Relaxed structures from a DFT study of Si(OH)(OtBu)3 adsorbed on hydroxylated α-Al2O3(0001), with 15.3 bridging OH per nm²

They can include metastable forms and reference structures, such as a clean host or a free molecule. Learned potentials proposed many of the starting structures, and made any amorphous part.

The free adsorbate (C12H28O4Si), relaxed in r2SCAN+rVV10:
45
C12H28O4Si
Si 0.018 -0.249 -0.838
O -0.241 -1.305 -2.063
H 0.139 -1.053 -2.907
C -2.935 2.319 -1.191
C -2.391 1.1 -0.459
C -2.472 1.295 1.05
C -3.134 -0.159 -0.889
O -0.998 1.017 -0.83
H -3.985 2.48 -0.941
H -2.85 2.18 -2.27
H -2.369 3.208 -0.911
H -3.511 1.399 1.366
H -2.029 0.442 1.564
H -1.931 2.198 1.34
H -2.744 -1.036 -0.369
H -4.195 -0.065 -0.654
H -3.028 -0.318 -1.963
C 0.256 -2.322 2.492
C 0.259 -2.357 0.97
C 1.665 -2.62 0.443
C -0.721 -3.402 0.451
O -0.206 -1.055 0.553
H 0.94 -1.552 2.853
H -0.745 -2.093 2.859
H 0.566 -3.285 2.9
H 2.353 -1.846 0.785
H 1.676 -2.635 -0.648
H 2.023 -3.586 0.803
H -0.424 -4.4 0.779
H -0.751 -3.385 -0.639
H -1.722 -3.198 0.833
C 1.8 2.714 -1.216
C 2.193 1.447 -0.467
C 3.68 1.162 -0.629
C 1.826 1.551 1.009
O 1.516 0.328 -1.078
H 2.05 2.615 -2.274
H 0.727 2.887 -1.126
H 2.334 3.577 -0.813
H 3.926 1.047 -1.685
H 4.274 1.979 -0.218
H 3.947 0.24 -0.111
H 2.078 0.628 1.533
H 0.758 1.737 1.132
H 2.373 2.373 1.473

A slab (Al49C12H49O88Si), relaxed in r2SCAN+rVV10 with the first 35 atoms held:
199
Lattice="12.5758 0 0 -6.2879 10.891 0 0 0 31" pbc="T T F"
Al 0.001 0 5
Al 8.085 1.556 5
Al 3.594 3.112 5
Al -0.897 4.668 5
Al 7.187 6.224 5
Al 2.696 7.78 5
Al -1.796 9.335 5
O 11.002 0.59 5.137
O 1.299 1.069 5.137
O 3.871 1.453 5.137
O 6.511 2.146 5.137
O 9.383 2.625 5.137
O -0.621 3.009 5.137
O 2.019 3.702 5.137
O 4.892 4.181 5.137
O 7.464 4.565 5.137
O -2.472 5.258 5.137
O 0.401 5.737 5.137
O 2.972 6.121 5.137
O 5.612 6.814 5.137
O -4.091 7.293 5.137
O -1.519 7.677 5.137
O 1.121 8.369 5.137
O 3.994 8.848 5.137
O 6.565 9.233 5.137
O -3.37 9.925 5.137
O -0.498 10.404 5.137
O 2.074 10.789 5.137
Al 5.391 1.038 6.002
Al 0.899 2.594 6.002
Al 8.984 4.149 6.002
Al 4.492 5.705 6.002
Al 0.001 7.261 6.002
Al -4.49 8.817 6.002
Al 3.594 10.373 6.002
Al 2.695 0.52 6.28
Al 10.78 2.075 6.281
Al 6.289 3.631 6.282
Al 1.798 5.187 6.281
Al -2.695 6.742 6.281
Al 5.391 8.298 6.281
Al 0.9 9.854 6.28
O 4.277 0.067 7.278
O 6.79 0.56 7.279
O 9.598 0.933 7.28
O -0.217 1.622 7.279
O 2.298 2.115 7.278
O 5.107 2.488 7.281
O 7.868 3.177 7.283
O 10.382 3.671 7.279
O 0.614 4.045 7.278
O 3.378 4.733 7.281
O 5.891 5.226 7.279
O 8.699 5.6 7.279
O -1.114 6.289 7.28
O 1.4 6.783 7.278
O 4.209 7.156 7.279
O 6.971 7.844 7.28
O -3.092 8.338 7.276
O -0.282 8.712 7.278
O 2.479 9.4 7.282
O 4.991 9.895 7.277
O -4.774 10.268 7.278
Al -1.796 9.334 8.141
Al 8.088 1.555 8.153
Al 3.594 3.111 8.153
Al -0.898 4.667 8.15
Al 7.189 6.223 8.152
Al 2.698 7.777 8.152
Al -6.288 10.889 8.151
Al 5.39 1.038 8.609
Al 0.895 2.597 8.609
Al 8.981 4.151 8.614
Al 4.491 5.704 8.613
Al 0 7.26 8.611
Al -4.494 8.817 8.613
Al 3.592 10.373 8.613
O 8.362 0.121 9.466
O 11.184 0.477 9.47
O 1.106 0.964 9.456
O 3.867 1.672 9.466
O 6.695 2.031 9.473
O 9.197 2.521 9.469
O -0.623 3.234 9.463
O 2.204 3.589 9.467
O 4.706 4.073 9.469
O 7.463 4.788 9.469
O -2.292 5.147 9.472
O 0.218 5.63 9.462
O 2.973 6.343 9.466
O 5.796 6.7 9.468
O 8.299 7.189 9.467
O -1.524 7.897 9.459
O 1.307 8.255 9.47
O 3.808 8.743 9.467
O 6.56 9.455 9.458
O -3.179 9.819 9.459
O -0.678 10.297 9.464
Al 2.679 0.519 10.369
Al 10.782 2.074 10.389
Al 6.29 3.629 10.391
Al 1.801 5.183 10.388
Al -2.698 6.743 10.408
Al 5.393 8.298 10.387
Al 0.907 9.852 10.388
Al 12.555 0.019 10.726
Al 8.066 1.577 10.727
Al 3.573 3.127 10.729
Al -0.918 4.688 10.716
Al 7.163 6.243 10.723
Al 2.677 7.797 10.725
Al -1.803 9.33 10.697
O -4.762 10.443 11.547
O 6.945 0.44 11.62
H 4.864 0.626 11.605
O 9.606 1.102 11.572
O -0.423 1.545 11.625
O 2.437 1.994 11.585
H 0.333 2.156 11.642
O 5.116 2.646 11.565
O 7.662 3.097 11.634
O -2.043 3.561 11.613
O 0.621 4.215 11.572
O 3.172 4.647 11.633
O 6.038 5.109 11.613
O 8.699 5.785 11.591
O -1.311 6.214 11.607
O 1.555 6.665 11.615
H -0.571 6.845 11.623
O 4.219 7.323 11.57
O 6.768 7.769 11.623
O -2.941 8.245 11.602
H 7.525 8.381 11.625
O -0.268 8.878 11.561
O 2.279 9.321 11.63
O 5.145 9.779 11.616
O -2.169 10.885 11.6
H 8.415 3.712 11.666
H 3.928 5.259 11.657
H 3.037 9.931 11.651
H 7.357 0.124 12.428
H -1.646 3.274 12.439
H 6.432 4.824 12.44
H 1.957 6.379 12.439
H 5.54 9.498 12.445
H 9.776 1.36 12.478
H 2.65 1.759 12.491
H 5.276 2.887 12.477
H 0.775 4.494 12.474
H 8.825 6.1 12.486
H 4.388 7.584 12.475
H -2.675 8.072 12.516
H -0.127 9.089 12.484
H -4.577 10.582 12.482
H -2.717 10.737 12.98
H -2.09 5.825 13.702
H -0.076 7.22 13.815
O -3.259 10.704 13.844
H 5.981 1.354 13.993
H 7.336 8.893 14.189
H 4.387 1.923 14.522
O -2.373 8.318 14.551
H 0.809 0.479 14.781
C 5.421 1.765 14.836
C -2.281 5.947 14.77
C -0.2 7.335 14.894
H -3.357 5.932 14.964
H 5.857 2.731 15.102
Si -2.675 9.842 15.081
H 0.216 8.295 15.206
H 5.908 8.536 15.173
C 6.994 8.656 15.199
H -1.831 5.102 15.297
C -1.676 7.254 15.264
H 0.358 6.536 15.391
H 7.437 7.701 15.488
O -1.248 10.396 15.632
H 7.525 0.242 15.665
H 11.964 0.135 15.783
C 0.479 0.196 15.781
C 5.479 0.817 16.031
C -5.204 9.749 16.195
O -3.769 9.891 16.282
C 6.92 0.632 16.486
H 0.783 0.976 16.482
H 3.576 1.45 16.845
H 7.348 1.581 16.814
C -1.87 7.389 16.77
H -2.928 7.353 17.029
H -1.454 8.327 17.142
C 4.609 1.327 17.172
H -1.361 6.565 17.274
H 0.677 10.814 17.314
H 4.98 2.291 17.527
H 5.832 9.265 17.636
C 6.917 9.369 17.598
H 7.37 8.423 17.899
H 4.619 0.619 18.002
H -5.354 10.138 18.31

A slab (Al49C12H49O88Si), relaxed in r2SCAN+rVV10 with the first 35 atoms held:
199
Lattice="12.5758 0 0 -6.2879 10.891 0 0 0 31" pbc="T T F"
Al 0.001 0 5
Al 8.085 1.556 5
Al 3.594 3.112 5
Al -0.897 4.668 5
Al 7.187 6.224 5
Al 2.696 7.78 5
Al -1.796 9.335 5
O 11.002 0.59 5.137
O 1.299 1.069 5.137
O 3.871 1.453 5.137
O 6.511 2.146 5.137
O 9.383 2.625 5.137
O -0.621 3.009 5.137
O 2.019 3.702 5.137
O 4.892 4.181 5.137
O 7.464 4.565 5.137
O -2.472 5.258 5.137
O 0.401 5.737 5.137
O 2.972 6.121 5.137
O 5.612 6.814 5.137
O -4.091 7.293 5.137
O -1.519 7.677 5.137
O 1.121 8.369 5.137
O 3.994 8.848 5.137
O 6.565 9.233 5.137
O -3.37 9.925 5.137
O -0.498 10.404 5.137
O 2.074 10.789 5.137
Al 5.391 1.038 6.002
Al 0.899 2.594 6.002
Al 8.984 4.149 6.002
Al 4.492 5.705 6.002
Al 0.001 7.261 6.002
Al -4.49 8.817 6.002
Al 3.594 10.373 6.002
Al 2.695 0.52 6.28
Al 10.78 2.075 6.281
Al 6.289 3.631 6.282
Al 1.798 5.187 6.281
Al -2.695 6.742 6.281
Al 5.39 8.298 6.281
Al 0.9 9.854 6.28
O 4.276 0.067 7.278
O 6.789 0.56 7.279
O 9.597 0.933 7.279
O -0.218 1.622 7.279
O 2.298 2.115 7.278
O 5.106 2.489 7.281
O 7.868 3.177 7.283
O 10.381 3.671 7.279
O 0.614 4.045 7.278
O 3.378 4.733 7.281
O 5.891 5.226 7.28
O 8.699 5.6 7.28
O -1.114 6.289 7.28
O 1.4 6.782 7.278
O 4.209 7.156 7.28
O 6.971 7.844 7.281
O -3.092 8.338 7.276
O -0.283 8.711 7.277
O 2.478 9.4 7.281
O 4.991 9.895 7.277
O -4.775 10.268 7.277
Al -1.796 9.335 8.139
Al 8.087 1.555 8.154
Al 3.594 3.112 8.153
Al -0.899 4.667 8.151
Al 7.189 6.223 8.153
Al 2.697 7.777 8.152
Al 6.287 10.889 8.15
Al 5.389 1.038 8.609
Al 0.894 2.597 8.609
Al 8.981 4.151 8.614
Al 4.491 5.705 8.613
Al -0.001 7.259 8.61
Al -4.495 8.818 8.613
Al 3.591 10.373 8.613
O 8.361 0.121 9.466
O 11.183 0.477 9.469
O 1.106 0.964 9.455
O 3.868 1.674 9.467
O 6.693 2.032 9.473
O 9.196 2.52 9.469
O -0.624 3.233 9.463
O 2.204 3.59 9.467
O 4.706 4.074 9.471
O 7.464 4.789 9.47
O -2.292 5.146 9.472
O 0.217 5.63 9.462
O 2.973 6.343 9.465
O 5.797 6.7 9.47
O 8.299 7.189 9.47
O -1.524 7.896 9.458
O 1.305 8.255 9.469
O 3.807 8.743 9.467
O 6.559 9.455 9.457
O -3.18 9.819 9.458
O -0.68 10.295 9.46
Al 2.678 0.52 10.368
Al 10.78 2.074 10.39
Al 6.291 3.629 10.391
Al 1.8 5.183 10.387
Al -2.698 6.743 10.408
Al 5.393 8.298 10.388
Al 0.905 9.851 10.39
Al 12.554 0.019 10.725
Al 8.064 1.574 10.727
Al 3.572 3.127 10.729
Al -0.919 4.687 10.717
Al 7.163 6.245 10.725
Al 2.677 7.799 10.724
Al -1.804 9.33 10.693
O -4.764 10.443 11.545
O 6.934 0.441 11.608
H 4.866 0.623 11.606
O 9.604 1.1 11.572
O -0.424 1.544 11.625
O 2.435 1.995 11.585
H 0.332 2.156 11.641
O 5.114 2.65 11.577
O 7.662 3.095 11.635
O -2.045 3.56 11.613
O 0.62 4.215 11.572
O 3.172 4.648 11.634
O 6.041 5.109 11.616
O 8.7 5.785 11.593
O -1.312 6.214 11.608
O 1.555 6.664 11.612
H -0.573 6.845 11.62
O 4.218 7.322 11.57
O 6.766 7.77 11.628
O -2.94 8.246 11.605
H 7.523 8.382 11.633
O -0.272 8.88 11.562
O 2.276 9.32 11.629
O 5.144 9.778 11.614
O -2.171 10.887 11.591
H 8.417 3.707 11.666
H 3.925 5.263 11.656
H 3.029 9.935 11.654
H 7.302 0.138 12.442
H -1.65 3.273 12.44
H 6.446 4.827 12.44
H 1.957 6.379 12.437
H 5.539 9.496 12.442
H 9.769 1.35 12.481
H 2.641 1.761 12.492
H 5.267 2.941 12.476
H 0.775 4.495 12.475
H 8.833 6.104 12.487
H 4.385 7.585 12.474
H -2.651 8.072 12.511
H -0.139 9.104 12.484
H -4.585 10.564 12.484
H -2.739 10.735 12.952
H 0.046 7.255 13.706
H -1.993 5.881 13.776
O -3.255 10.682 13.833
H 6.85 1.498 14.078
H 4.46 2.075 14.41
O -2.203 8.386 14.562
H -5.132 8.982 14.592
C -0.006 7.417 14.783
C -2.092 6.029 14.854
H 0.426 8.391 15.021
Si -2.467 9.935 15.031
H 1.034 0.594 15.094
C 6.997 1.324 15.147
H -3.147 6.019 15.136
H 7.714 0.511 15.28
H 0.588 6.643 15.277
C -1.453 7.351 15.258
O -0.989 10.567 15.295
H -1.596 5.199 15.362
C 4.624 2.024 15.488
H 7.417 2.233 15.582
C 7.262 8.789 15.652
C 5.676 0.968 15.817
H 4.959 3.002 15.838
H 6.186 8.673 15.799
H 7.748 7.848 15.916
H 3.671 1.794 15.967
C 0.838 0.357 16.14
H 12.334 0.301 16.29
O -3.359 10.065 16.386
C -4.792 9.927 16.525
H 1.23 1.164 16.762
C -1.533 7.542 16.768
H -2.568 7.519 17.109
H -1.092 8.493 17.072
C 5.842 0.821 17.324
H -0.987 6.737 17.263
H 6.6 0.066 17.543
H 4.899 0.508 17.774
H 6.152 1.765 17.775
C -5.029 9.62 17.997
H 6.478 9.536 18.205
H -4.546 8.682 18.272
H -4.614 10.416 18.617

A slab (Al49C12H49O88Si), relaxed in r2SCAN+rVV10 with the first 35 atoms held:
199
Lattice="12.5758 0 0 -6.2879 10.891 0 0 0 31" pbc="T T F"
Al 0.001 0 5
Al 8.085 1.556 5
Al 3.594 3.112 5
Al -0.897 4.668 5
Al 7.187 6.224 5
Al 2.696 7.78 5
Al -1.796 9.335 5
O 11.002 0.59 5.137
O 1.299 1.069 5.137
O 3.871 1.453 5.137
O 6.511 2.146 5.137
O 9.383 2.625 5.137
O -0.621 3.009 5.137
O 2.019 3.702 5.137
O 4.892 4.181 5.137
O 7.464 4.565 5.137
O -2.472 5.258 5.137
O 0.401 5.737 5.137
O 2.972 6.121 5.137
O 5.612 6.814 5.137
O -4.091 7.293 5.137
O -1.519 7.677 5.137
O 1.121 8.369 5.137
O 3.994 8.848 5.137
O 6.565 9.233 5.137
O -3.37 9.925 5.137
O -0.498 10.404 5.137
O 2.074 10.789 5.137
Al 5.391 1.038 6.002
Al 0.899 2.594 6.002
Al 8.984 4.149 6.002
Al 4.492 5.705 6.002
Al 0.001 7.261 6.002
Al -4.49 8.817 6.002
Al 3.594 10.373 6.002
Al 2.697 0.519 6.28
Al 10.779 2.076 6.279
Al 6.289 3.631 6.282
Al 1.798 5.187 6.282
Al -2.694 6.743 6.281
Al 5.39 8.297 6.281
Al 0.899 9.854 6.282
O 4.275 0.065 7.282
O 6.79 0.559 7.279
O 9.598 0.933 7.279
O -0.216 1.622 7.276
O 2.298 2.115 7.277
O 5.107 2.488 7.28
O 7.868 3.178 7.281
O 10.381 3.671 7.277
O 0.615 4.044 7.278
O 3.378 4.733 7.281
O 5.891 5.227 7.279
O 8.699 5.601 7.279
O -1.114 6.288 7.281
O 1.399 6.782 7.28
O 4.208 7.157 7.28
O 6.97 7.845 7.28
O -3.092 8.339 7.279
O -0.283 8.711 7.279
O 2.479 9.401 7.283
O 4.992 9.895 7.277
O -4.774 10.267 7.276
Al 0.002 0.001 8.136
Al 8.085 1.555 8.152
Al 3.595 3.111 8.153
Al -0.898 4.665 8.151
Al 7.186 6.223 8.152
Al 2.697 7.777 8.155
Al -1.794 9.333 8.153
Al 5.387 1.038 8.614
Al 0.899 2.596 8.607
Al 8.979 4.153 8.611
Al 4.489 5.706 8.614
Al -0.001 7.259 8.613
Al -4.491 8.817 8.61
Al 3.591 10.372 8.612
O 8.366 0.122 9.469
O 11.184 0.483 9.467
O 1.116 0.961 9.455
O 3.869 1.676 9.466
O 6.696 2.033 9.47
O 9.194 2.523 9.466
O -0.628 3.228 9.456
O 2.206 3.589 9.465
O 4.708 4.075 9.467
O 7.462 4.789 9.466
O -2.29 5.146 9.469
O 0.216 5.627 9.468
O 2.972 6.344 9.469
O 5.795 6.703 9.47
O 8.298 7.189 9.465
O -1.521 7.9 9.464
O 1.305 8.256 9.469
O 3.808 8.745 9.47
O 6.56 9.453 9.457
O -3.188 9.813 9.471
O -0.684 10.299 9.466
Al 2.7 0.517 10.397
Al 10.769 2.082 10.381
Al 6.291 3.629 10.391
Al 1.801 5.183 10.399
Al -2.695 6.742 10.388
Al 5.389 8.297 10.399
Al 0.9 9.851 10.386
Al 12.566 0.003 10.685
Al 8.065 1.574 10.725
Al 3.575 3.131 10.724
Al -0.915 4.687 10.721
Al 7.162 6.245 10.721
Al 2.673 7.796 10.728
Al -1.818 9.356 10.725
H 0.366 2.196 11.542
O 0.626 4.201 11.55
O 6.94 0.44 11.609
O 9.611 1.125 11.597
O -0.378 1.563 11.58
O 2.437 2.005 11.602
O 5.115 2.653 11.57
O 7.662 3.096 11.632
O -2.034 3.557 11.609
O 3.174 4.65 11.632
O 6.039 5.112 11.611
O 8.7 5.775 11.578
O -1.317 6.214 11.617
O 1.546 6.666 11.609
H -0.565 6.831 11.632
O 4.215 7.333 11.578
O 6.762 7.768 11.627
O -2.943 8.223 11.612
O -0.276 8.877 11.57
O 2.273 9.323 11.626
O 5.145 9.802 11.606
H 3.028 9.935 11.64
O -4.774 10.443 11.569
O -2.218 10.877 11.63
H 4.819 0.605 11.656
H 8.413 3.713 11.663
H 3.927 5.264 11.66
H 7.511 8.387 11.657
H 7.325 0.145 12.437
H 6.429 4.832 12.442
H 1.906 6.368 12.448
H -2.551 7.942 12.443
H 9.717 1.461 12.491
H 2.777 1.732 12.457
H 5.28 2.902 12.479
H -1.686 3.345 12.482
H 0.787 4.266 12.492
H 8.824 6.078 12.477
H 4.381 7.589 12.485
H -0.107 9.133 12.476
H 5.509 9.567 12.464
H -4.66 10.688 12.489
H -0.279 1.144 13.068
H -2.272 5.126 13.649
H 0.031 5.868 13.76
H 3.4 10.38 13.853
O -0.11 0.893 14.025
H 7.905 1.399 13.992
O -0.49 3.421 14.637
C -2.317 5.008 14.733
C 0.079 5.714 14.84
C 3.378 10.312 14.942
H 9.543 4.224 14.983
C 7.876 1.184 15.063
H 2.077 1.747 15.143
O 10.147 1.797 15.139
Si -0.8 1.879 15.105
H 1.089 5.408 15.124
H -2.655 5.95 15.173
H 2.67 9.528 15.221
H 7.129 0.411 15.255
C -0.931 4.656 15.263
H -0.143 6.668 15.323
H 4.371 10.021 15.291
C 9.249 0.751 15.563
H 7.565 2.101 15.568
H -5.119 10.316 15.581
C 2.145 1.914 16.22
H 2.003 2.978 16.416
H 3.147 1.633 16.55
O -0.234 1.489 16.578
C -5.026 10.493 16.652
C -0.954 4.518 16.78
C 1.099 1.086 16.961
H -4.049 10.138 16.986
C 9.259 0.668 17.084
H -1.663 3.752 17.098
H 0.032 4.252 17.164
H -1.255 5.469 17.226
H 6.779 9.919 17.171
H 10.245 0.379 17.448
H 2.237 10.828 17.428
H 9.005 1.64 17.514
C 1.185 1.337 18.46
H 1.042 2.396 18.677
H 2.157 1.029 18.847
H 0.408 0.773 18.978

A slab (Al49C12H49O88Si), relaxed in r2SCAN+rVV10 with the first 35 atoms held:
199
Lattice="12.5758 0 0 -6.2879 10.891 0 0 0 31" pbc="T T F"
Al 0.001 0 5
Al 8.085 1.556 5
Al 3.594 3.112 5
Al -0.897 4.668 5
Al 7.187 6.224 5
Al 2.696 7.78 5
Al -1.796 9.335 5
O 11.002 0.59 5.137
O 1.299 1.069 5.137
O 3.871 1.453 5.137
O 6.511 2.146 5.137
O 9.383 2.625 5.137
O -0.621 3.009 5.137
O 2.019 3.702 5.137
O 4.892 4.181 5.137
O 7.464 4.565 5.137
O -2.472 5.258 5.137
O 0.401 5.737 5.137
O 2.972 6.121 5.137
O 5.612 6.814 5.137
O -4.091 7.293 5.137
O -1.519 7.677 5.137
O 1.121 8.369 5.137
O 3.994 8.848 5.137
O 6.565 9.233 5.137
O -3.37 9.925 5.137
O -0.498 10.404 5.137
O 2.074 10.789 5.137
Al 5.391 1.038 6.002
Al 0.899 2.594 6.002
Al 8.984 4.149 6.002
Al 4.492 5.705 6.002
Al 0.001 7.261 6.002
Al -4.49 8.817 6.002
Al 3.594 10.373 6.002
Al 2.695 0.519 6.28
Al 10.78 2.075 6.281
Al 6.29 3.631 6.28
Al 1.796 5.187 6.28
Al -2.694 6.742 6.281
Al 5.391 8.299 6.282
Al 0.899 9.854 6.281
O 4.275 0.065 7.28
O 6.79 0.559 7.278
O 9.599 0.932 7.279
O -0.215 1.62 7.281
O 2.297 2.115 7.276
O 5.107 2.488 7.277
O 7.868 3.177 7.281
O 10.381 3.671 7.277
O 0.615 4.045 7.278
O 3.378 4.734 7.278
O 5.891 5.227 7.279
O 8.699 5.601 7.279
O -1.116 6.289 7.279
O 1.4 6.782 7.279
O 4.208 7.156 7.282
O 6.97 7.845 7.283
O -3.093 8.338 7.279
O -0.284 8.712 7.278
O 2.48 9.4 7.281
O 4.993 9.893 7.28
O -4.775 10.268 7.28
Al 3.594 3.111 8.14
Al 0.003 -0.001 8.153
Al 8.087 1.553 8.152
Al -0.899 4.665 8.151
Al 7.189 6.222 8.153
Al 2.696 7.779 8.153
Al -1.797 9.334 8.15
Al 5.389 1.035 8.61
Al 0.896 2.594 8.613
Al 8.981 4.149 8.613
Al 4.491 5.705 8.61
Al -0.004 7.264 8.609
Al -4.493 8.818 8.614
Al 3.593 10.372 8.613
O 8.363 0.119 9.464
O 11.187 0.476 9.47
O 1.114 0.965 9.469
O 3.865 1.672 9.458
O 6.695 2.031 9.469
O 9.198 2.519 9.466
O -0.627 3.231 9.458
O 2.209 3.594 9.459
O 4.709 4.071 9.46
O 7.463 4.788 9.465
O -2.29 5.144 9.47
O 0.208 5.631 9.457
O 2.97 6.341 9.468
O 5.795 6.699 9.473
O 8.298 7.187 9.469
O -1.521 7.9 9.463
O 1.307 8.257 9.467
O 3.809 8.741 9.47
O 6.566 9.456 9.47
O -3.19 9.813 9.472
O -0.681 10.297 9.462
Al 2.692 0.519 10.407
Al 10.783 2.074 10.388
Al 6.295 3.626 10.39
Al 1.781 5.187 10.37
Al -2.694 6.74 10.39
Al 5.394 8.296 10.391
Al 0.902 9.85 10.387
Al 12.553 0.02 10.725
Al 8.067 1.575 10.723
Al 3.586 3.106 10.694
Al -0.92 4.686 10.726
Al 7.166 6.24 10.727
Al 2.675 7.795 10.729
Al -1.816 9.354 10.716
O 0.627 4.22 11.549
O 6.946 0.44 11.611
H 4.817 0.622 11.617
O 9.608 1.098 11.569
O -0.419 1.546 11.628
O 2.451 2.02 11.606
H 0.338 2.157 11.636
O 5.118 2.655 11.562
O 7.665 3.096 11.628
O -2.042 3.554 11.614
O 3.218 4.662 11.594
O 6.034 5.107 11.605
H 3.968 5.288 11.608
O 8.706 5.767 11.572
O -1.322 6.212 11.625
O 1.538 6.663 11.586
H -0.567 6.823 11.642
O 4.216 7.317 11.578
O 6.764 7.761 11.635
O -2.943 8.227 11.613
O -0.278 8.883 11.572
O 2.274 9.316 11.633
O 5.143 9.775 11.616
O -4.774 10.451 11.592
O -2.21 10.881 11.606
H 8.417 3.712 11.655
H 7.519 8.373 11.667
H 3.027 9.931 11.656
H 7.349 0.155 12.435
H -1.647 3.271 12.442
H 6.397 4.805 12.442
H -2.548 7.939 12.439
H 5.549 9.493 12.44
H 9.774 1.361 12.474
H 2.746 1.841 12.509
H 5.254 2.873 12.485
H 0.803 4.338 12.489
H 8.87 6.016 12.482
H 1.752 6.43 12.492
H 4.367 7.612 12.476
H -0.124 9.164 12.474
H -4.64 10.77 12.486
H 2.662 4.494 12.962
H 5.459 0.982 13.675
H -2.884 10.517 13.77
O 2.167 4.425 13.854
H 6.013 6.17 14.033
H 3.628 6.722 14.437
O 3.232 2.129 14.561
H 0.31 2.736 14.701
C 5.422 1.137 14.754
C -2.966 10.663 14.85
H 5.871 2.103 14.993
Si 2.994 3.683 15.028
C 6.186 5.954 15.09
H -4.017 10.664 15.147
H 6.012 0.352 15.235
C 3.981 1.086 15.246
O 4.484 4.308 15.24
H 6.9 5.131 15.175
H 0.219 5.242 15.19
H -2.471 9.826 15.349
C 3.825 6.651 15.509
H 6.625 6.843 15.548
C 0.17 2.55 15.769
C 4.881 5.585 15.784
H 4.175 7.622 15.866
H 0.665 1.61 16.019
H -0.9 2.436 15.959
H 2.886 6.416 16.013
C 0.059 5.012 16.244
O 2.154 3.825 16.415
H -1.016 4.958 16.432
C 0.728 3.693 16.613
C 3.926 1.276 16.758
H 0.472 5.822 16.848
H 2.897 1.255 17.117
H 4.375 2.225 17.056
H 4.479 0.469 17.242
C 5.087 5.4 17.282
H 5.851 4.641 17.463
H 5.41 6.334 17.747
H 4.156 5.076 17.75
C 0.549 3.397 18.095
H -0.51 3.315 18.345
H 1.043 2.461 18.359
H 0.988 4.198 18.692

The free adsorbate (C12H28O4Si), relaxed in r2SCAN+rVV10:
45
C12H28O4Si
Si -0.073 0.183 -0.653
O -0.699 1.035 -1.906
H -0.366 0.787 -2.771
C 0.571 2.92 0.744
C 1.744 2.112 0.201
C 2.287 2.742 -1.076
C 2.837 1.983 1.251
O 1.343 0.762 -0.113
H 0.906 3.925 1.008
H 0.154 2.442 1.63
H -0.219 3.011 -0.004
H 2.668 3.745 -0.879
H 3.099 2.133 -1.478
H 1.497 2.813 -1.826
H 3.657 1.374 0.867
H 3.228 2.964 1.524
H 2.441 1.503 2.148
C -2.904 -0.277 2.028
C -2.558 0.136 0.604
C -3.021 -0.924 -0.388
C -3.162 1.495 0.272
O -1.122 0.265 0.579
H -2.446 -1.238 2.265
H -2.53 0.466 2.734
H -3.985 -0.365 2.151
H -2.55 -1.884 -0.17
H -2.768 -0.638 -1.41
H -4.104 -1.048 -0.325
H -4.252 1.454 0.331
H -2.876 1.8 -0.734
H -2.805 2.244 0.981
C 2.41 -2.225 -1.063
C 0.95 -2.408 -0.669
C 0.374 -3.668 -1.298
C 0.798 -2.446 0.847
O 0.189 -1.314 -1.224
H 2.501 -2.175 -2.149
H 2.803 -1.302 -0.637
H 3.01 -3.064 -0.704
H 0.449 -3.612 -2.385
H 0.916 -4.551 -0.955
H -0.678 -3.778 -1.03
H -0.253 -2.539 1.124
H 1.197 -1.537 1.301
H 1.341 -3.301 1.255
